Relaxed structures from a DFT study of NH2NH adsorbed on Rh(111) precovered with 2.0 CH2CHCH2 per nm²

They can include metastable forms and reference structures, such as a clean host or a free molecule. Learned potentials proposed many of the starting structures, and made any amorphous part.

A slab (C6H13N2Rh64), relaxed in rev-vdW-DF2 with the first 32 atoms held:
85
Lattice="10.7803 0 0 -5.3901 9.336 0 0 0 22.5" pbc="T T F"
Rh 0 1.556 6
Rh 2.695 1.556 6
Rh 5.39 1.556 6
Rh 8.085 1.556 6
Rh -1.347 3.89 6
Rh 1.347 3.89 6
Rh 4.043 3.89 6
Rh 6.738 3.89 6
Rh -2.695 6.224 6
Rh 0 6.224 6
Rh 2.695 6.224 6
Rh 5.39 6.224 6
Rh -4.043 8.558 6
Rh -1.348 8.558 6
Rh 1.348 8.558 6
Rh 4.043 8.558 6
Rh 1.347 0.778 8.2
Rh 4.043 0.778 8.2
Rh 6.738 0.778 8.2
Rh 9.433 0.778 8.2
Rh 0 3.112 8.2
Rh 2.695 3.112 8.2
Rh 5.39 3.112 8.2
Rh 8.085 3.112 8.2
Rh -1.347 5.446 8.2
Rh 1.347 5.446 8.2
Rh 4.043 5.446 8.2
Rh 6.738 5.446 8.2
Rh -2.695 7.78 8.2
Rh 0 7.78 8.2
Rh 2.695 7.78 8.2
Rh 5.39 7.78 8.2
Rh 2.687 4.668 10.343
Rh 8.08 0.009 10.387
Rh 1.338 2.337 10.363
Rh 4.05 2.328 10.365
Rh 6.745 2.334 10.372
Rh 9.413 2.323 10.393
Rh -2.7 4.678 10.38
Rh 0.009 4.664 10.385
Rh 5.374 4.66 10.375
Rh -4.043 7.006 10.38
Rh -1.353 6.996 10.358
Rh 1.347 7.013 10.393
Rh 4.03 7.003 10.371
Rh -5.384 9.329 10.385
Rh -2.706 9.33 10.362
Rh -0.002 9.329 10.376
Rh 2.687 1.538 12.489
Rh 0.002 1.574 12.521
Rh 5.359 1.583 12.52
Rh -1.34 3.904 12.525
Rh 6.711 3.912 12.515
Rh -0.032 6.244 12.517
Rh 5.377 6.226 12.498
Rh -1.346 8.574 12.507
Rh 4.055 8.557 12.511
Rh 1.344 3.901 12.609
Rh 4.022 3.899 12.618
Rh -2.707 6.213 12.634
Rh 2.687 6.276 12.568
Rh 1.336 8.573 12.633
Rh 8.083 1.579 12.719
Rh -4.052 8.572 12.733
N 2.674 4.129 14.175
N 2.668 5.525 14.567
C 7.125 1.034 14.707
C -2.902 6.552 14.708
C -3.11 7.994 14.716
C 1.521 8.926 14.701
C 8.395 1.662 14.83
C -4.375 8.637 14.836
H 6.232 1.662 14.852
H -2.215 8.618 14.866
H 2.667 3.5 14.987
H 9.255 1.048 15.116
H 1.809 5.764 15.081
H 3.511 5.762 15.106
H 7.024 5.959 15.064
H -1.947 6.221 15.138
H 5.537 8.03 15.12
H 2.383 8.349 15.071
H 0.57 8.602 15.145
H 0.983 0.337 15.187
H 8.441 2.701 15.168

A slab (C6H13N2Rh64), relaxed in rev-vdW-DF2 with the first 32 atoms held:
85
Lattice="10.7803 0 0 -5.3901 9.336 0 0 0 22.5" pbc="T T F"
Rh 0 1.556 6
Rh 2.695 1.556 6
Rh 5.39 1.556 6
Rh 8.085 1.556 6
Rh -1.347 3.89 6
Rh 1.347 3.89 6
Rh 4.043 3.89 6
Rh 6.738 3.89 6
Rh -2.695 6.224 6
Rh 0 6.224 6
Rh 2.695 6.224 6
Rh 5.39 6.224 6
Rh -4.043 8.558 6
Rh -1.348 8.558 6
Rh 1.348 8.558 6
Rh 4.043 8.558 6
Rh 1.347 0.778 8.2
Rh 4.043 0.778 8.2
Rh 6.738 0.778 8.2
Rh 9.433 0.778 8.2
Rh 0 3.112 8.2
Rh 2.695 3.112 8.2
Rh 5.39 3.112 8.2
Rh 8.085 3.112 8.2
Rh -1.347 5.446 8.2
Rh 1.347 5.446 8.2
Rh 4.043 5.446 8.2
Rh 6.738 5.446 8.2
Rh -2.695 7.78 8.2
Rh 0 7.78 8.2
Rh 2.695 7.78 8.2
Rh 5.39 7.78 8.2
Rh 2.687 0.024 10.385
Rh 5.386 0.002 10.35
Rh 8.086 0.006 10.387
Rh -1.354 2.348 10.402
Rh 1.341 2.322 10.373
Rh 4.035 2.338 10.383
Rh 6.744 2.332 10.372
Rh 0.004 4.66 10.357
Rh 2.704 4.667 10.364
Rh 5.377 4.662 10.379
Rh 8.078 4.666 10.361
Rh -4.036 6.997 10.381
Rh -1.356 7.006 10.363
Rh 1.331 6.99 10.391
Rh 4.034 7.024 10.384
Rh 5.374 9.334 10.366
Rh 5.408 1.537 12.507
Rh 0.01 1.552 12.505
Rh 1.367 3.874 12.501
Rh 6.719 3.881 12.514
Rh 2.686 6.221 12.516
Rh 5.373 6.219 12.519
Rh 1.299 8.535 12.515
Rh -4.048 8.556 12.511
Rh -1.345 8.568 12.511
Rh 8.062 1.565 12.63
Rh -1.329 3.896 12.598
Rh 4.058 3.888 12.635
Rh 0.011 6.194 12.609
Rh -2.757 6.253 12.573
Rh 2.703 1.543 12.731
Rh 4.036 8.547 12.715
N -0.905 5.186 14.177
N -2.111 5.889 14.564
C 9.367 0.308 14.713
C 8.225 1.215 14.702
C 2.728 2.62 14.725
C 3.846 3.557 14.708
C 2.856 1.208 14.834
C 3.893 8.229 14.823
H -0.429 0.77 14.876
H 1.729 3.05 14.892
H -0.359 4.888 14.995
H 3.837 0.793 15.092
H 7.281 0.772 15.05
H 8.418 2.2 15.146
H 4.797 3.141 15.069
H 3.625 4.544 15.135
H -2.753 5.28 15.089
H -1.895 6.75 15.083
H 2.927 7.782 15.084
H 2.004 0.624 15.195
H 4.766 7.673 15.176

A slab (C6H13N2Rh64), relaxed in rev-vdW-DF2 with the first 32 atoms held:
85
Lattice="10.7803 0 0 -5.3901 9.336 0 0 0 22.5" pbc="T T F"
Rh 0 1.556 6
Rh 2.695 1.556 6
Rh 5.39 1.556 6
Rh 8.085 1.556 6
Rh -1.347 3.89 6
Rh 1.347 3.89 6
Rh 4.043 3.89 6
Rh 6.738 3.89 6
Rh -2.695 6.224 6
Rh 0 6.224 6
Rh 2.695 6.224 6
Rh 5.39 6.224 6
Rh -4.043 8.558 6
Rh -1.348 8.558 6
Rh 1.348 8.558 6
Rh 4.043 8.558 6
Rh 1.347 0.778 8.2
Rh 4.043 0.778 8.2
Rh 6.738 0.778 8.2
Rh 9.433 0.778 8.2
Rh 0 3.112 8.2
Rh 2.695 3.112 8.2
Rh 5.39 3.112 8.2
Rh 8.085 3.112 8.2
Rh -1.347 5.446 8.2
Rh 1.347 5.446 8.2
Rh 4.043 5.446 8.2
Rh 6.738 5.446 8.2
Rh -2.695 7.78 8.2
Rh 0 7.78 8.2
Rh 2.695 7.78 8.2
Rh 5.39 7.78 8.2
Rh 2.687 4.669 10.343
Rh 8.081 0.01 10.388
Rh 1.339 2.337 10.363
Rh 4.05 2.328 10.365
Rh 6.745 2.333 10.371
Rh 9.414 2.324 10.393
Rh -2.699 4.678 10.38
Rh 0.009 4.664 10.385
Rh 5.374 4.66 10.375
Rh -4.042 7.006 10.38
Rh -1.352 6.996 10.358
Rh 1.347 7.014 10.393
Rh 4.031 7.004 10.371
Rh -5.383 9.329 10.385
Rh -2.705 9.33 10.363
Rh -0.002 9.329 10.376
Rh 2.688 1.539 12.489
Rh 0.004 1.575 12.521
Rh 5.361 1.583 12.519
Rh -1.339 3.904 12.525
Rh 6.712 3.912 12.515
Rh -0.031 6.245 12.518
Rh 5.378 6.227 12.498
Rh -1.344 8.575 12.508
Rh 4.056 8.557 12.511
Rh 1.345 3.902 12.609
Rh 4.023 3.899 12.618
Rh -2.705 6.212 12.634
Rh 2.688 6.277 12.567
Rh 1.338 8.574 12.636
Rh 8.085 1.579 12.72
Rh -4.05 8.572 12.733
N 2.675 4.131 14.176
N 2.67 5.527 14.567
C 7.143 1.044 14.709
C -2.898 6.546 14.708
C -3.1 7.989 14.714
C 1.53 8.936 14.702
C 8.418 1.663 14.829
C -4.363 8.636 14.838
H 6.256 1.677 14.86
H -2.202 8.609 14.863
H 2.67 3.502 14.987
H 9.276 1.042 15.11
H 1.812 5.767 15.082
H 3.514 5.766 15.104
H 7.026 5.957 15.064
H -1.944 6.21 15.136
H 5.549 8.032 15.124
H 2.387 8.352 15.071
H 0.577 8.619 15.149
H 0.999 0.336 15.188
H 8.474 2.701 15.168

A slab (C6H13N2Rh64), relaxed in rev-vdW-DF2 with the first 32 atoms held:
85
Lattice="10.7803 0 0 -5.3901 9.336 0 0 0 22.5" pbc="T T F"
Rh 0 1.556 6
Rh 2.695 1.556 6
Rh 5.39 1.556 6
Rh 8.085 1.556 6
Rh -1.347 3.89 6
Rh 1.347 3.89 6
Rh 4.043 3.89 6
Rh 6.738 3.89 6
Rh -2.695 6.224 6
Rh 0 6.224 6
Rh 2.695 6.224 6
Rh 5.39 6.224 6
Rh -4.043 8.558 6
Rh -1.348 8.558 6
Rh 1.348 8.558 6
Rh 4.043 8.558 6
Rh 1.347 0.778 8.2
Rh 4.043 0.778 8.2
Rh 6.738 0.778 8.2
Rh 9.433 0.778 8.2
Rh 0 3.112 8.2
Rh 2.695 3.112 8.2
Rh 5.39 3.112 8.2
Rh 8.085 3.112 8.2
Rh -1.347 5.446 8.2
Rh 1.347 5.446 8.2
Rh 4.043 5.446 8.2
Rh 6.738 5.446 8.2
Rh -2.695 7.78 8.2
Rh 0 7.78 8.2
Rh 2.695 7.78 8.2
Rh 5.39 7.78 8.2
Rh 5.391 0.016 10.408
Rh 10.776 0.005 10.387
Rh -1.338 2.32 10.39
Rh 1.337 2.332 10.365
Rh 4.029 2.334 10.364
Rh 6.739 2.331 10.361
Rh 0.007 4.672 10.351
Rh 2.707 4.679 10.419
Rh 5.384 4.676 10.36
Rh 8.067 4.659 10.385
Rh -1.342 7.007 10.356
Rh 1.352 7.012 10.387
Rh 4.028 7.001 10.373
Rh 6.724 7.016 10.375
Rh -2.705 9.333 10.361
Rh 2.688 9.334 10.365
Rh 2.659 1.546 12.499
Rh 8.082 1.549 12.513
Rh -1.347 3.908 12.522
Rh 1.318 3.893 12.508
Rh -2.699 6.236 12.52
Rh -0.042 6.217 12.516
Rh 5.383 6.247 12.509
Rh -1.366 8.554 12.52
Rh 4.021 8.559 12.497
Rh 5.354 1.563 12.61
Rh 4.019 3.863 12.6
Rh 6.783 3.921 12.572
Rh -4.055 8.541 12.643
Rh 1.334 8.581 12.62
Rh -0.021 1.569 12.74
Rh 2.684 6.207 12.739
N 4.925 2.852 14.182
N 6.129 3.558 14.563
C 0.916 0.994 14.722
C 1.71 6.827 14.712
C 1.482 8.266 14.703
C -4.248 8.89 14.713
C -0.358 1.62 14.842
C 2.98 6.201 14.849
H 1.802 1.629 14.878
H 0.819 6.195 14.853
H 4.399 2.522 15.001
H 9.565 0.997 15.119
H 6.772 2.955 15.093
H 5.916 4.424 15.076
H 3.838 6.821 15.134
H 5.685 8.293 15.079
H -3.29 8.569 15.143
H 0.514 8.58 15.115
H 2.321 8.867 15.081
H -0.408 2.654 15.196
H 3.014 5.169 15.21

A slab (C6H10Rh64), relaxed in rev-vdW-DF2 with the first 32 atoms held:
80
Lattice="10.7803 0 0 -5.3901 9.336 0 0 0 22.5" pbc="T T F"
Rh 0 1.556 6
Rh 2.695 1.556 6
Rh 5.39 1.556 6
Rh 8.085 1.556 6
Rh -1.347 3.89 6
Rh 1.347 3.89 6
Rh 4.043 3.89 6
Rh 6.738 3.89 6
Rh -2.695 6.224 6
Rh 0 6.224 6
Rh 2.695 6.224 6
Rh 5.39 6.224 6
Rh -4.043 8.558 6
Rh -1.348 8.558 6
Rh 1.348 8.558 6
Rh 4.043 8.558 6
Rh 1.347 0.778 8.2
Rh 4.043 0.778 8.2
Rh 6.738 0.778 8.2
Rh 9.433 0.778 8.2
Rh 0 3.112 8.2
Rh 2.695 3.112 8.2
Rh 5.39 3.112 8.2
Rh 8.085 3.112 8.2
Rh -1.347 5.446 8.2
Rh 1.347 5.446 8.2
Rh 4.043 5.446 8.2
Rh 6.738 5.446 8.2
Rh -2.695 7.78 8.2
Rh 0 7.78 8.2
Rh 2.695 7.78 8.2
Rh 5.39 7.78 8.2
Rh -0.003 0.005 10.389
Rh -1.334 2.319 10.392
Rh 1.338 2.332 10.371
Rh 4.026 2.331 10.374
Rh 6.739 2.332 10.362
Rh 0 4.67 10.354
Rh 2.685 4.69 10.385
Rh 5.384 4.678 10.356
Rh 8.08 4.668 10.364
Rh -1.345 7.006 10.361
Rh 1.349 7.011 10.383
Rh 4.026 7.005 10.377
Rh 6.725 7.02 10.379
Rh -2.705 9.334 10.367
Rh 0 9.33 10.376
Rh 2.692 9.331 10.369
Rh 2.713 1.579 12.521
Rh 5.382 1.568 12.525
Rh 8.057 1.572 12.521
Rh -1.364 3.906 12.525
Rh 1.329 3.898 12.507
Rh 4.048 3.885 12.523
Rh 6.728 3.896 12.529
Rh -2.704 6.226 12.524
Rh -0.042 6.216 12.517
Rh 5.393 6.216 12.515
Rh -1.358 8.559 12.523
Rh 4.026 8.566 12.501
Rh -4.053 8.547 12.631
Rh 1.339 8.574 12.626
Rh -0.014 1.574 12.716
Rh 2.688 6.209 12.729
C 0.983 0.978 14.703
C 1.767 6.792 14.72
C 1.54 8.232 14.701
C -4.221 8.872 14.708
C -0.274 1.636 14.831
H 1.889 1.591 14.839
C 3.038 6.169 14.839
H 0.879 6.162 14.879
H 9.637 1.041 15.131
H 3.903 6.786 15.105
H 5.7 8.296 15.078
H -3.267 8.527 15.126
H 0.583 8.554 15.129
H 2.386 8.835 15.061
H -0.294 2.673 15.176
H 3.091 5.136 15.192
